Relaxed surfaces of MnReW6Se16 (Amm2)

Miller indices refer to the conventional cell with roughly a = 13.1 Å, b = 6.6 Å, c = 11.5 Å. A slab's termination, or an adsorbate's site, needn't be the most stable one. Unless it was free, the lattice is the bulk crystal's, which may come from another functional.

A (100) slab (1 Mn, 1 Re, 16 Se and 6 W atoms, net moment 2 μB), relaxed in r2SCAN+rVV10 with the first 8 atoms held:
24
Lattice="6.6007 0 0 -3.2538 5.7429 0 0 0 24.6003" pbc="T T F"
Se 1.647 0.968 10.643
Se 3.316 3.833 10.643
Se 4.977 0.946 10.663
Se 0.036 3.825 10.676
Se -1.626 2.871 13.904
Se 1.675 2.871 13.904
Se -3.252 5.742 13.906
Se 0.048 5.742 13.904
Se 4.981 0.944 7.384
Se 1.649 0.97 7.402
Se 0.035 3.826 7.371
Se 3.316 3.83 7.402
W -1.616 2.874 9.023
Re 1.656 2.881 9.023
Mn -3.219 5.723 9.018
W 0.05 5.732 9.023
W 1.657 0.958 15.567
W 4.957 0.958 15.566
W 0.03 3.829 15.568
W 3.33 3.829 15.567
Se -1.626 2.87 17.229
Se 1.675 2.871 17.229
Se -3.253 5.742 17.228
Se 0.048 5.742 17.229
